Relaxed surfaces of HfTi3N2 (Amm2)

Miller indices refer to the conventional cell with roughly a = 3.1 Å, b = 7.0 Å, c = 7.3 Å. A slab's termination, or an adsorbate's site, needn't be the most stable one. Unless it was free, the lattice is the bulk crystal's, which may come from another functional.

A (010) slab with O added as an adsorbate (Hf6N12OTi18), relaxed in r2SCAN with the first 24 atoms held:
37
Lattice="6.1719 0 0 0 7.2579 0 0 0 24.8036" pbc="T T F"
Ti 1.543 2.208 6.398
Ti 4.629 2.208 6.398
N 1.543 5.644 7.598
N 4.629 5.644 7.598
Hf 0 7.195 7.553
Hf 3.086 7.195 7.553
N 0 2.166 7.663
N 3.086 2.166 7.663
Ti 0 4.291 7.765
Ti 3.086 4.291 7.765
Ti 1.543 2.071 9.065
Ti 4.629 2.071 9.065
Ti 1.543 5.829 9.76
Ti 4.629 5.829 9.76
Ti 0 0.654 11.152
Ti 3.086 0.654 11.152
N 1.543 2.069 11.152
N 4.629 2.069 11.152
Hf 0 3.65 11.152
Hf 3.086 3.65 11.152
N 0 5.849 11.152
N 3.086 5.849 11.152
Ti 1.543 5.829 12.544
Ti 4.629 5.829 12.544
Ti 1.503 2.052 13.234
Ti 4.669 2.052 13.234
Ti 0 4.272 14.448
N 3.086 2.113 14.501
Ti 3.086 4.269 14.647
N 0 2.155 14.692
N 1.535 5.638 14.724
N 4.637 5.638 14.724
Hf 3.086 7.177 14.746
Hf 0 7.179 14.788
Ti 1.642 2.314 15.929
Ti 4.529 2.314 15.929
O 3.086 3.33 16.668

A (010) slab with O added as an adsorbate (Hf6N12OTi18), relaxed in r2SCAN with the first 24 atoms held:
37
Lattice="6.1719 0 0 0 7.2579 0 0 0 24.8036" pbc="T T F"
Ti 1.543 2.208 6.398
Ti 4.629 2.208 6.398
N 1.543 5.644 7.598
N 4.629 5.644 7.598
Hf 0 7.195 7.553
Hf 3.086 7.195 7.553
N 0 2.166 7.663
N 3.086 2.166 7.663
Ti 0 4.291 7.765
Ti 3.086 4.291 7.765
Ti 1.543 2.071 9.065
Ti 4.629 2.071 9.065
Ti 1.543 5.829 9.76
Ti 4.629 5.829 9.76
Ti 0 0.654 11.152
Ti 3.086 0.654 11.152
N 1.543 2.069 11.152
N 4.629 2.069 11.152
Hf 0 3.65 11.152
Hf 3.086 3.65 11.152
N 0 5.849 11.152
N 3.086 5.849 11.152
Ti 1.543 5.829 12.544
Ti 4.629 5.829 12.544
Ti 1.568 2.065 13.245
Ti 4.604 2.065 13.245
Ti 0 4.281 14.461
Ti 3.086 4.267 14.491
N 0 2.13 14.575
N 3.086 2.163 14.725
N 1.555 5.62 14.701
N 4.617 5.62 14.701
Hf 0 7.157 14.708
Hf 3.086 7.19 14.754
Ti 1.397 2.219 15.988
Ti 4.774 2.219 15.989
O 0 2.651 17.14

A (010) slab with O added as an adsorbate (Hf6N12OTi18), relaxed in r2SCAN with the first 24 atoms held:
37
Lattice="6.1719 0 0 0 7.2579 0 0 0 24.8036" pbc="T T F"
Ti 1.543 2.208 6.398
Ti 4.629 2.208 6.398
N 1.543 5.644 7.598
N 4.629 5.644 7.598
Hf 0 7.195 7.553
Hf 3.086 7.195 7.553
N 0 2.166 7.663
N 3.086 2.166 7.663
Ti 0 4.291 7.765
Ti 3.086 4.291 7.765
Ti 1.543 2.071 9.065
Ti 4.629 2.071 9.065
Ti 1.543 5.829 9.76
Ti 4.629 5.829 9.76
Ti 0 0.654 11.152
Ti 3.086 0.654 11.152
N 1.543 2.069 11.152
N 4.629 2.069 11.152
Hf 0 3.65 11.152
Hf 3.086 3.65 11.152
N 0 5.849 11.152
N 3.086 5.849 11.152
Ti 1.543 5.829 12.544
Ti 4.629 5.829 12.544
Ti 1.562 2.087 13.238
Ti 4.61 2.087 13.238
N 0 2.195 14.526
Ti 0 4.303 14.532
Ti 3.086 4.314 14.558
Hf 3.086 7.227 14.637
N 3.086 2.201 14.678
N 1.535 5.646 14.718
N 4.637 5.646 14.718
Hf 0 7.199 14.9
Ti 1.465 2.099 15.956
Ti 4.707 2.1 15.956
O 0 1.161 16.804
